Relaxed structures: amorphous SiO2/HfO2 with an oxide layer of 50% Eu and 50% Ta

Each slab has the added oxide between SiO2 below and HfO2 above. Learned potentials melted, quenched and relaxed it. DFT then relaxed only its middle, for up to 12 steps.

A slab (Eu4Hf24O112Si24Ta4), relaxed in r2SCAN:
168
Lattice="10.5 0 0 0 10.5 0 0 0 29" pbc="T T F"
O 1.498 8.148 5.018
O 4.139 8.991 5.148
O 9.318 9.075 5.12
O 3.448 6.298 5.438
O 6.758 9.815 5.387
Si 2.994 7.885 5.621
Si 0.307 8.926 5.809
O 0.81 10.486 5.912
Si 8.231 9.89 6.046
Si 5.265 9.789 6.074
O 5.073 0.924 6.248
O 8.931 0.849 6.438
O 4.364 3.748 6.479
O 0.397 2.699 6.69
Si 3.603 5.219 6.699
Si 0.012 1.104 6.801
Si 4.455 2.186 7.085
O 2.082 4.79 7.129
O 2.825 8.132 7.229
O 10.45 8.149 7.228
O 2.952 1.601 7.284
O 5.263 8.869 7.451
O 8.076 9.159 7.479
Si 1.056 3.74 7.799
O 4.382 6.175 7.806
O 8.307 6.559 7.898
Si 4.171 7.804 8.087
Si 9.045 8.014 8.057
O 0.596 0.721 8.299
O 5.297 2.321 8.484
Si 2.056 1.378 8.617
O 6.665 4.502 8.599
O 10.365 4.466 8.605
O 1.795 2.93 9.027
Si 7.519 5.783 9.079
Si 5.944 3.373 9.51
O 4.076 8.084 9.649
O 2.751 0.484 9.732
O 9.067 8.255 9.675
O 6.695 6.976 9.84
Si 9.879 4.363 10.17
O 8.531 5.247 10.224
O 4.865 4.237 10.353
O 6.914 2.538 10.488
Si 7.628 8.167 10.5
O 6.866 9.586 10.455
O 9.496 2.843 10.615
Si 3.909 7.964 11.249
Si 2.981 0.133 11.291
O 0.372 5.024 11.28
Si 8.206 2.26 11.45
O 4.523 0.418 11.588
O 3.698 6.367 11.564
O 2.696 9.03 11.579
Si 4.511 4.957 11.743
O 8.353 0.676 11.807
O 8.002 7.763 12.025
O 1.885 1.041 12.102
O 5.175 8.46 12.16
Ta 6.32 10.399 12.161
O 3.654 3.763 12.504
O 8.019 3.298 12.774
O 5.752 5.185 12.764
Si 0.383 5.674 12.78
O 0.199 7.245 12.9
O 6.333 1.527 13.008
Eu 9.57 9.073 13.023
O 10.226 2.311 13.28
Si 1.122 1.511 13.439
O 1.773 5.211 13.492
Eu 6.308 7.235 13.62
O 7.126 9.545 13.715
Si 2.724 3.977 13.818
O 9.782 4.925 13.764
Si 9.204 3.417 13.895
O 0.657 0.122 14.149
Eu 5.83 3.226 14.183
O 4.213 1.34 14.345
O 1.949 2.635 14.275
O 4.343 7.169 14.85
O 3.825 4.28 14.98
O 9.664 8.871 15.312
O 8.619 3.131 15.386
O 7.172 7.72 15.683
O 6.179 5.356 15.915
Eu 7.551 9.958 15.99
Ta 4.126 0.898 16.069
O 2.141 5.907 16.109
Ta 4.013 5.934 16.094
Ta 0.49 10.084 16.093
O 2.247 0.396 16.176
O 5.398 2.454 16.299
O 5.304 9.981 16.324
O 9.481 0.773 16.432
O 8.953 5.882 16.364
Si 7.398 6.333 16.479
O 1.392 8.34 16.555
Hf 0.323 6.522 16.659
Hf 8.912 2.53 17.418
O 7.246 1.454 17.707
O 4.229 6.966 17.784
O 3.647 1.816 17.985
O 0.403 2.315 18.034
O 3.926 4.399 18.049
O 0.736 4.884 17.952
O 7.091 6.721 18.049
O 0.556 10.081 18.144
Hf 5.669 2.974 18.204
O 7.448 3.996 18.227
O 7.285 9.402 18.218
O 3.771 9.497 18.414
Hf 2.117 3.204 18.477
O 0.082 7.328 18.492
Hf 5.597 8.419 18.544
Hf 1.938 8.612 18.55
O 8.97 1.825 19.466
Hf 7.442 0.407 19.582
Hf 7.258 5.502 19.638
Hf 3.963 5.81 19.613
Hf 3.799 0.583 19.708
Hf 0.214 0.798 19.703
O 5.595 1.653 19.689
Hf 0.506 5.812 19.704
O 2.301 7.004 19.723
O 2.089 1.831 19.941
O 5.591 6.979 19.973
O 5.587 4.415 20.068
O 2.154 4.493 20.112
O 9.16 5.02 20.124
O 5.604 9.713 20.157
O 2.02 9.814 20.2
O 9.163 9.932 20.222
O 0.373 0.484 21.799
O 3.858 0.477 21.793
O 7.378 0.479 21.798
O 0.374 5.733 21.793
O 3.874 5.729 21.797
O 7.356 5.732 21.798
O 0.368 3.21 21.996
O 3.867 3.2 21.98
O 7.362 3.206 21.986
O 0.373 8.456 21.985
O 3.871 8.452 21.988
O 7.374 8.456 21.995
Hf 2.121 4.323 22.277
Hf 5.613 4.326 22.281
Hf 9.115 4.321 22.279
Hf 2.122 9.574 22.279
Hf 5.621 9.567 22.277
Hf 9.124 9.575 22.285
Hf 0.369 1.738 23.382
Hf 3.865 1.736 23.374
Hf 7.365 1.739 23.376
Hf 0.373 6.99 23.376
Hf 3.87 6.986 23.38
Hf 7.369 6.985 23.382
O 5.615 0.445 23.741
O 2.122 5.696 23.748
O 9.118 5.696 23.745
O 2.117 0.446 23.754
O 9.123 0.447 23.756
O 2.122 2.888 23.805
O 5.612 2.886 23.805
O 9.111 2.887 23.804
O 5.615 5.694 23.759
O 2.12 8.138 23.806
O 5.619 8.136 23.808
O 9.125 8.136 23.808

A slab (Eu4Hf24O112Si24Ta4), relaxed in r2SCAN:
168
Lattice="10.5 0 0 0 10.5 0 0 0 30" pbc="T T F"
O 9.98 6.447 5.427
O 8.835 9.25 5.447
O 1.002 4.284 5.773
O 8.344 1.584 5.854
Si 9.176 7.733 6.065
O 4.013 0.08 6.228
O 3.7 4.014 6.19
O 8.813 4.104 6.168
O 5.351 8.254 6.221
O 2.123 1.965 6.294
Si 10.143 5.045 6.267
O 7.734 7.048 6.257
Si 8.335 0.041 6.376
O 6.27 3.27 6.439
Si 2.203 3.553 6.599
Si 7.845 2.907 6.689
O 1.362 9.98 6.652
O 6.756 10.362 6.716
O 5.545 5.747 6.809
Si 5.262 9.753 6.845
Si 2.582 0.539 6.881
Si 6.294 7.138 6.938
Si 5.084 4.227 7.007
O 10.095 8.07 7.362
O 9.394 0.018 7.632
Si 0.196 9.522 7.717
O 10.331 5.324 7.87
O 1.98 3.914 8.187
O 7.871 2.614 8.305
O 4.989 9.603 8.432
O 2.798 0.661 8.48
O 6.611 7.559 8.486
O 4.756 4.007 8.576
Si 0.583 4.335 8.916
O 10.26 2.956 9.089
O 0.914 9.46 9.166
Si 5.945 8.686 9.451
Si 8.775 2.623 9.643
Si 2.024 0 9.759
O 0.866 5.323 10.128
O 6.994 9.72 10.083
O 8.787 1.144 10.232
Si 4.555 3.729 10.154
O 3.049 3.322 10.574
O 1.448 1.228 10.651
O 5.475 2.492 10.705
O 5.369 7.767 10.703
O 8.351 3.7 10.795
O 2.925 9.599 10.778
O 4.863 5.122 10.927
Si 7.972 0.045 11.069
Si 1.969 2.534 11.463
Si 5.676 6.383 11.515
O 7.235 5.942 11.552
Si 0.709 5.148 11.718
O 0.749 3.516 11.886
Si 8.304 4.801 12.007
O 8.896 9.693 12.019
Si 5.605 1.689 12.137
O 4.566 0.437 12.242
O 7.069 0.937 12.17
O 9.712 5.579 12.17
Si 3.343 9.918 12.319
O 1.748 6.042 12.489
O 2.562 2.108 12.893
O 5.319 6.49 13.128
O 3.766 8.559 13.144
O 1.986 10.19 13.198
O 5.456 2.663 13.368
O 7.975 4.199 13.493
Eu 1.535 7.805 13.664
Eu 8.463 10.403 14.039
O 6.558 9.099 14.237
O 10.175 1.565 14.313
Eu 5.832 4.519 14.349
Ta 1.529 1.363 14.35
O 10.196 8.99 14.359
Ta 5.146 8.031 14.497
O 1.924 2.914 15.309
O 2.33 6.747 15.376
Eu 9.017 3.442 15.511
O 7.949 1.467 15.845
O 5.847 6.785 15.788
O 2.401 0.508 15.863
O 10.051 6.94 15.947
Si 10.082 8.558 15.912
O 4.468 3.764 15.982
O 4.361 8.872 16.071
O 7.066 4.275 16.323
O 8.91 9.521 16.468
O 1.018 8.756 16.648
Hf 3.249 2.32 16.742
O 10.496 4.463 16.835
Ta 1.289 6.554 16.951
Ta 8.351 0.647 17.499
Hf 5.504 4.556 17.525
Hf 5.746 8.18 17.503
O 2.287 4.953 17.586
Hf 2.7 9.568 17.561
O 6.601 10.096 17.641
O 3.968 0.681 17.742
O 9.786 1.863 17.824
Si 1.031 3.979 17.971
O 1.717 2.485 18.052
O 2.603 7.514 18.107
O 5.18 6.409 18.304
O 4.497 2.966 18.407
O 0.125 6.619 18.585
O 7.197 1.81 18.67
O 4.443 8.951 18.829
O 7.373 7.83 18.859
O 1.516 10.381 18.904
Hf 5.524 0.663 19.033
O 6.593 4.457 19.245
O 9.193 10.282 19.238
Hf 0.444 1.382 19.507
O 0.567 4.069 19.52
Hf 3.681 7.008 19.829
O 3.644 5.043 19.998
Hf 7.196 6.193 20.05
Hf 7.611 3.048 20.323
Hf 3.695 3.183 20.307
Hf 0.093 5.861 20.321
Hf 8.025 9.131 20.303
O 6.366 10.062 20.384
O 8.692 4.793 20.456
O 2.092 2.033 20.691
O 9.2 1.956 20.726
O 5.523 2.185 20.696
O 1.893 6.881 20.766
O 5.562 6.985 20.829
O 8.938 7.261 20.792
O 0.305 3.335 22.4
O 3.803 3.333 22.403
O 7.308 3.338 22.405
O 0.31 8.584 22.412
O 3.819 8.587 22.411
O 7.314 8.589 22.416
O 0.31 0.81 22.594
O 3.81 0.811 22.601
O 7.31 0.815 22.607
O 0.31 6.063 22.599
O 3.81 6.064 22.598
O 7.309 6.065 22.605
Hf 2.059 1.929 22.885
Hf 5.559 1.929 22.892
Hf 9.061 1.93 22.888
Hf 2.06 7.18 22.893
Hf 5.561 7.181 22.897
Hf 9.061 7.183 22.898
Hf 0.307 4.593 23.983
Hf 3.806 4.594 23.985
Hf 7.308 4.594 23.989
Hf 0.312 9.847 23.99
Hf 3.811 9.845 23.992
Hf 7.311 9.847 23.997
O 2.058 0.497 24.416
O 5.558 0.497 24.421
O 9.065 0.498 24.418
O 2.056 3.304 24.353
O 5.557 3.304 24.359
O 9.059 3.305 24.357
O 2.058 5.743 24.414
O 5.555 5.743 24.42
O 9.06 5.744 24.418
O 2.063 8.555 24.362
O 5.562 8.557 24.367
O 9.062 8.556 24.37

A slab (Eu4Hf24O112Si24Ta4), relaxed in r2SCAN:
168
Lattice="10.5 0 0 0 10.5 0 0 0 30" pbc="T T F"
O 6.786 10.088 5.48
O 1.712 0.873 5.608
O 9.535 0.22 5.685
O 4.285 0.281 5.673
O 4.627 8.132 5.739
O 7.779 2.079 6.039
O 3.583 2.873 6.032
O 4.343 5.45 5.987
O 2.183 6.984 6.055
Si 5.308 9.598 6.091
Si 8.001 0.454 6.218
Si 3.167 1.306 6.241
Si 0.483 0.132 6.42
O 9.868 6.897 6.364
Si 3.774 6.914 6.451
O 8.024 4.979 6.631
O 0.832 9.074 6.693
Si 4.42 4.039 6.815
Si 0.841 7.464 6.843
Si 7.532 3.424 6.963
O 5.934 3.531 7.021
Si 8.569 6.41 7.254
O 7.524 7.674 7.496
O 5.565 9.463 7.688
O 7.997 10.326 7.747
O 3.092 1.121 7.846
O 0.487 0.898 7.867
O 3.866 6.94 8.095
Si 7.041 9.083 8.249
O 8.294 2.97 8.315
O 3.903 4.361 8.329
O 1.005 6.893 8.366
Si 1.804 0.98 8.811
O 9.058 6.115 8.764
Si 3.947 5.738 9.202
Si 10.252 7.018 9.438
O 9.84 8.613 9.483
Si 8.814 2.341 9.713
O 9.406 0.798 9.846
O 1.838 2.276 9.798
O 6.841 8.596 9.788
O 1.445 10.21 9.788
O 5.343 6.271 9.882
O 10.004 3.316 10.233
Si 10.347 9.993 10.183
O 2.972 5.497 10.431
O 7.566 2.378 10.727
Si 6.077 7.461 10.705
O 0.082 6.561 10.949
Si 0.873 2.87 10.974
O 7.059 6.544 11.605
O 6.311 0.316 11.822
O 1.509 4.07 11.831
O 5.182 8.251 11.813
O 10.241 9.826 11.799
Si 3.003 4.71 11.86
O 4.052 3.44 12.002
Si 7.231 1.597 12.102
O 0.583 1.746 12.085
Si 10.111 6.45 12.491
Si 10.122 0.645 12.738
O 9.017 5.207 12.798
O 8.609 1.194 12.884
O 6.406 2.66 13.05
O 3.359 5.688 13.044
Si 7.839 6.376 12.984
O 8.984 7.574 12.985
Ta 4.998 9.859 13.003
Si 4.781 2.688 13.238
O 4.274 1.154 13.409
O 0.792 6.399 13.555
O 3.6 8.902 13.781
O 0.229 0.374 14.202
O 6.892 6.137 14.273
Eu 4.521 6.926 14.267
O 6.115 9.482 14.41
O 4.565 3.557 14.64
Hf 0.804 5.881 15.408
O 1.284 3.97 15.458
Si 0.513 0.018 15.713
O 2.555 6.721 15.713
O 9.403 6.32 15.914
O 1.739 9.493 15.851
Eu 7.655 4.842 16.059
O 4.178 1.574 16.332
O 7.307 0.966 16.397
O 5.319 5.438 16.408
O 4.521 8.104 16.42
O 9.66 9.91 16.396
Eu 5.445 10.267 16.442
Ta 4.39 3.337 16.532
O 0.636 1.343 16.687
O 9.334 3.215 16.728
Ta 2.584 8.216 16.961
Ta 0.722 3.314 17.146
Hf 8.852 1.161 17.345
Eu 9.021 8.023 17.373
O 6.04 3.246 17.468
O 0.685 5.175 17.714
Hf 5.488 6.855 17.748
O 0.903 7.637 17.718
O 2.793 3.367 17.756
O 7.581 6.18 17.962
O 6.538 8.655 17.96
O 3.218 9.65 18.122
O 3.428 6.806 18.454
O 5.472 0.696 18.706
O 8.448 10.159 18.846
O 8.229 2.417 18.902
O 0.61 2.905 19.134
Hf 6.205 2.437 19.389
Hf 0.758 6.31 19.393
O 0.789 9.767 19.501
O 9.576 7.509 19.565
O 5.713 6.232 19.7
Hf 6.339 9.697 19.729
O 4.556 3.377 19.844
Hf 2.651 3.048 19.857
Hf 7.924 6.208 20.031
Hf 2.675 9.787 19.989
O 9.784 5.086 20.09
Hf 9.364 3.061 20.347
O 4.578 8.668 20.258
Hf 3.939 6.745 20.377
Hf 9.617 9.877 20.411
O 2.127 4.937 20.496
O 2.42 1.181 20.601
O 7.383 4.304 20.622
O 2.041 7.811 20.619
O 6.881 0.97 20.733
O 7.339 8.137 20.699
O 9.899 1.208 20.845
O 3.258 2.846 22.296
O 8.509 2.842 22.292
O 3.259 6.345 22.295
O 8.508 6.341 22.293
O 3.258 9.843 22.295
O 8.508 9.841 22.293
O 0.73 2.842 22.491
O 5.981 2.841 22.49
O 0.731 6.344 22.49
O 5.979 6.341 22.488
O 0.73 9.844 22.491
O 5.979 9.842 22.488
Hf 1.843 1.093 22.779
Hf 7.093 1.092 22.775
Hf 1.843 4.595 22.779
Hf 7.094 4.592 22.775
Hf 1.844 8.094 22.778
Hf 7.093 8.092 22.776
Hf 4.508 2.842 23.88
Hf 9.756 2.841 23.879
Hf 4.507 6.341 23.879
Hf 9.755 6.341 23.878
Hf 4.507 9.841 23.88
Hf 9.757 9.841 23.88
O 0.401 1.091 24.303
O 3.209 1.095 24.253
O 5.652 1.091 24.302
O 8.459 1.095 24.25
O 0.4 4.592 24.301
O 3.209 4.598 24.255
O 5.652 4.591 24.301
O 8.459 4.593 24.252
O 0.401 8.092 24.303
O 3.21 8.095 24.254
O 5.652 8.091 24.299
O 8.459 8.092 24.251

A slab (Eu4Hf24O112Si24Ta4), relaxed in r2SCAN:
168
Lattice="10.5 0 0 0 10.5 0 0 0 29" pbc="T T F"
O 10.209 9.089 5.096
O 7.659 10.104 5.087
O 9.969 1.146 5.184
O 5.818 1.536 5.201
O 5.078 9.391 5.161
O 4.571 6.675 5.277
O 2.568 8.235 5.297
O 1.618 2.688 5.447
O 4.926 4.071 5.648
Si 9.177 10.267 5.617
Si 6.171 0 5.662
O 2.42 5.132 5.688
O 7.561 3.459 5.836
Si 4.148 8.184 5.751
Si 1.2 8.951 5.811
O 1.77 10.483 5.822
Si 0.911 1.338 5.953
Si 6.017 2.934 6.04
Si 4.015 5.354 6.066
Si 1.333 4.062 6.281
O 10.188 4.301 6.288
Si 8.727 3.839 6.925
O 0.701 8.116 7.115
O 6.209 0.022 7.292
O 9.097 10.41 7.257
O 4.386 8.223 7.373
O 0.667 1.459 7.552
O 5.759 2.565 7.611
O 4.184 5.686 7.674
O 1.819 3.884 7.803
O 8.077 5.046 7.786
O 8.884 2.545 7.898
Si 9.695 1.157 8.143
Si 5.887 1.155 8.402
Si 4.749 7.035 8.434
O 1.158 6.208 8.626
O 6.361 6.863 8.644
Si 0.97 7.788 8.649
O 4.483 0.197 9.003
O 2.2 8.895 8.98
Si 7.328 5.637 9.065
Si 1.62 4.77 9.15
Si 3.661 9.353 9.608
O 9.691 0.833 9.695
O 6.718 1.366 9.747
O 4.314 7.803 9.767
O 10.394 8.138 9.826
O 6.406 4.585 9.895
O 0.481 3.991 10.015
O 8.559 5.999 10.052
O 2.817 5.129 10.191
O 3.522 9.637 11.187
Si 9.63 0.845 11.307
Si 6.672 1.382 11.382
Si 6.162 4.412 11.5
Si 10.4 8.365 11.454
Si 0.382 3.688 11.604
Si 8.699 5.931 11.648
O 10.41 2.17 11.849
O 4.627 4.642 11.834
Si 3.078 5.093 11.813
O 10.15 9.924 11.8
O 8.129 0.922 11.879
O 6.523 2.901 11.899
O 5.581 0.42 12.031
O 9.187 7.403 12.1
O 9.781 4.786 12.209
O 7.258 5.412 12.25
O 1.238 7.953 12.172
O 1.867 3.969 12.26
Si 4.375 9.936 12.514
O 2.865 6.156 12.97
O 5.032 8.76 13.448
O 3.228 0.025 13.474
Hf 1.763 7.608 14.074
O 1.747 2.029 14.289
O 5.055 1.865 14.474
O 4.332 4.436 14.556
Eu 2.106 4.248 14.737
O 0.119 8.652 14.728
O 0.81 6.091 14.812
Ta 3.363 1.215 14.994
Eu 9.189 5.171 15.1
O 7.109 9.426 15.062
O 9.223 0.472 15.249
O 5.82 6.629 15.244
O 10.459 3.479 15.273
Ta 5.236 8.547 15.385
O 3.324 7.891 15.462
Eu 6.813 1.227 15.584
O 7.19 3.901 15.619
Ta 8.981 9.019 15.567
O 8.413 7.153 15.715
Hf 0.239 1.633 15.835
Ta 5.488 4.92 15.843
O 4.722 10.308 15.931
O 1.932 0.238 16.031
O 3.079 2.801 16.265
O 9.106 2.11 17.307
O 4.137 5.101 17.294
O 6.077 8.192 17.292
O 9.11 5.233 17.418
O 8.868 8.921 17.448
O 6.303 2.175 17.521
O 1.439 5.038 17.688
O 6.608 5.311 17.709
O 1.06 1.831 17.753
Hf 7.866 7.006 17.762
Eu 2.572 7.089 17.813
O 1.03 8.81 17.761
Hf 7.88 3.56 17.923
Hf 2.266 10.455 17.994
Hf 2.611 3.37 18.145
O 3.668 9.139 18.308
O 3.568 1.419 18.513
Hf 0.019 5.279 19.174
Hf 5.235 5.291 19.243
O 9.278 7.043 19.192
Hf 5.343 8.637 19.187
Hf 5.334 1.845 19.254
Hf 10.19 1.782 19.281
Hf 10.22 8.893 19.259
O 9.213 0.096 19.438
O 9.228 3.599 19.445
O 4.135 6.906 19.365
O 4.097 3.645 19.455
O 6.665 7.055 19.626
O 6.12 10.497 19.617
O 1.238 0.048 19.724
O 1.258 3.492 19.729
O 6.62 3.52 19.671
O 1.245 6.91 19.695
O 0.105 1.764 21.338
O 5.356 1.767 21.343
O 0.111 5.267 21.341
O 5.359 5.265 21.342
O 0.108 8.769 21.341
O 5.359 8.768 21.343
O 2.634 1.766 21.541
O 7.885 1.765 21.538
O 2.638 5.265 21.539
O 7.887 5.266 21.536
O 2.637 8.767 21.539
O 7.886 8.766 21.545
Hf 1.523 0.015 21.824
Hf 6.774 0.016 21.828
Hf 1.524 3.516 21.825
Hf 6.773 3.516 21.825
Hf 1.525 7.016 21.825
Hf 6.775 7.015 21.827
Hf 4.109 1.765 22.93
Hf 9.36 1.764 22.926
Hf 4.111 5.264 22.929
Hf 9.36 5.264 22.926
Hf 4.111 8.766 22.928
Hf 9.363 8.765 22.93
O 0.159 0.017 23.298
O 5.407 0.017 23.3
O 0.156 3.515 23.296
O 5.406 3.514 23.299
O 8.215 3.516 23.349
O 0.158 7.017 23.297
O 5.408 7.014 23.299
O 2.966 0.016 23.352
O 8.217 0.018 23.354
O 2.964 3.516 23.354
O 2.967 7.016 23.351
O 8.216 7.013 23.353

A slab (Eu4Hf24O112Si24Ta4), relaxed in r2SCAN:
168
Lattice="10.5 0 0 0 10.5 0 0 0 30" pbc="T T F"
O 7.376 3.233 5.178
O 6.539 0.26 5.587
Si 7.037 1.801 5.964
O 9.09 5.178 6.079
O 6.461 5.6 6.133
Si 7.638 4.477 6.219
O 8.537 1.467 6.491
O 10.352 9.984 6.548
O 4.227 7.091 6.592
O 5.668 2.308 6.703
O 6.605 8.215 6.651
O 0.634 2.072 6.772
O 10.481 7.232 6.807
Si 6.073 9.755 6.803
O 4.453 9.65 6.94
Si 5.798 6.813 6.962
Si 9.944 0.983 7.078
O 2.06 8.692 7.073
O 3.15 3.108 7.169
O 0.946 4.693 7.18
Si 10.15 5.696 7.204
Si 0.469 8.68 7.324
Si 3.575 8.362 7.41
Si 1.544 3.213 7.509
O 7.687 3.846 7.717
Si 4.573 2.698 7.829
O 6.627 10.364 8.219
O 5.784 6.479 8.569
O 9.738 0.863 8.678
O 5.279 3.87 8.744
O 9.519 5.755 8.697
O 4.537 1.378 8.785
O 0.088 8.867 8.906
O 3.736 7.984 8.999
O 1.504 2.949 9.097
Si 6.876 3.673 9.102
Si 5.978 0.838 9.351
O 6.984 2.13 9.569
Si 10.327 10.252 9.7
Si 4.891 7.114 9.763
O 1.224 0.439 10.198
O 7.508 4.777 10.182
Si 8.887 5.771 10.185
Si 1.349 2.059 10.437
O 5.886 8.225 10.383
O 8.457 7.254 10.68
O 5.822 0.238 10.831
O 9.261 9.837 10.815
O 4.585 6.074 10.921
O 0.021 2.425 11.311
O 2.646 2.392 11.338
O 9.815 5.199 11.381
Si 5.944 9.307 11.541
Si 8.786 8.541 11.68
Eu 6.131 5.411 12.326
O 7.336 9.014 12.309
O 4.688 9.102 12.567
O 6.003 3.347 12.796
O 9.823 8.215 12.837
Si 10.279 2.197 12.918
Si 2.677 2.677 12.932
Si 9.681 5.11 13.018
O 2.803 4.279 13.197
O 9.541 0.871 13.342
O 3.909 1.855 13.546
O 9.545 3.54 13.469
O 8.275 5.769 13.51
O 1.29 2.14 13.593
O 0.552 5.657 13.697
Si 5.37 2.435 13.937
O 2.946 6.764 14.01
O 5.659 6.856 14.046
Ta 4.239 8.185 14.13
Si 2.092 5.384 14.176
O 6.247 1.149 14.429
Eu 10.277 9.675 14.419
O 2.743 9.35 14.689
O 8.163 9.081 15.14
O 5.105 3.409 15.234
Eu 7.551 6.84 15.421
O 5.314 9.123 15.494
Ta 7.175 0.077 15.701
O 2.13 4.835 15.69
O 8.56 1.163 16.088
Si 2.367 9.622 16.277
O 0.792 9.489 16.377
O 6.882 4.798 16.689
O 3.084 0.479 16.818
Eu 8.68 3.312 16.994
O 5.883 7.098 16.989
Ta 5.305 3.631 17.093
O 10.206 4.985 17.052
O 3.238 8.419 17.077
Hf 1.45 4.004 17.357
O 6.354 2.174 17.465
O 3.451 3.125 17.498
O 8.49 6.938 17.513
Ta 5.069 8.749 17.493
O 6.556 10.098 17.48
O 0.251 2.378 17.58
Hf 6.848 6.262 18.642
Hf 3.193 1.215 18.665
O 5.371 4.728 18.801
Hf 9.865 6.234 18.841
O 4.54 10.078 18.943
O 8.461 2.27 18.997
O 8.397 4.807 18.993
O 1.287 5.203 18.978
O 1.514 10.492 19.089
O 5.558 7.812 19.249
O 8.681 10.389 19.152
Hf 6.818 1.054 19.344
Hf 10.351 1.248 19.283
O 1.907 2.525 19.509
O 4.811 2.039 19.609
O 0.016 7.978 19.833
O 8.097 7.224 19.972
Hf 8.7 8.999 20.549
Hf 8.463 3.669 20.65
Hf 5.126 3.774 20.628
Hf 1.39 4.04 20.647
O 3.075 7.874 20.558
Hf 1.547 9.113 20.58
Hf 4.673 8.985 20.67
O 10.241 2.612 20.751
O 6.844 2.434 20.856
O 6.722 10.055 20.88
O 10.14 5.152 21.034
O 3.299 4.634 21.079
O 6.715 4.996 21.083
O 10.306 10.283 21.123
O 3.227 10.393 21.136
O 1.492 3.848 22.73
O 4.986 3.849 22.729
O 8.489 3.854 22.724
O 1.487 9.1 22.727
O 4.995 9.101 22.725
O 8.485 9.102 22.727
O 1.488 1.124 22.927
O 4.992 1.125 22.921
O 8.489 1.129 22.912
O 1.492 6.374 22.922
O 4.989 6.376 22.919
O 8.489 6.377 22.92
Hf 3.239 0.012 23.21
Hf 6.741 0.009 23.209
Hf 10.237 0.012 23.211
Hf 3.24 5.259 23.215
Hf 6.738 5.261 23.21
Hf 10.239 5.263 23.21
Hf 1.489 2.597 24.314
Hf 4.991 2.594 24.312
Hf 8.489 2.596 24.306
Hf 1.489 7.846 24.31
Hf 4.991 7.846 24.31
Hf 8.488 7.846 24.311
O 3.241 1.446 24.738
O 6.744 1.445 24.735
O 10.234 1.448 24.737
O 3.239 3.887 24.688
O 6.738 3.886 24.68
O 10.237 3.889 24.681
O 3.241 6.698 24.738
O 6.738 6.695 24.737
O 10.239 6.697 24.736
O 3.239 9.139 24.679
O 6.739 9.138 24.685
O 10.234 9.139 24.682
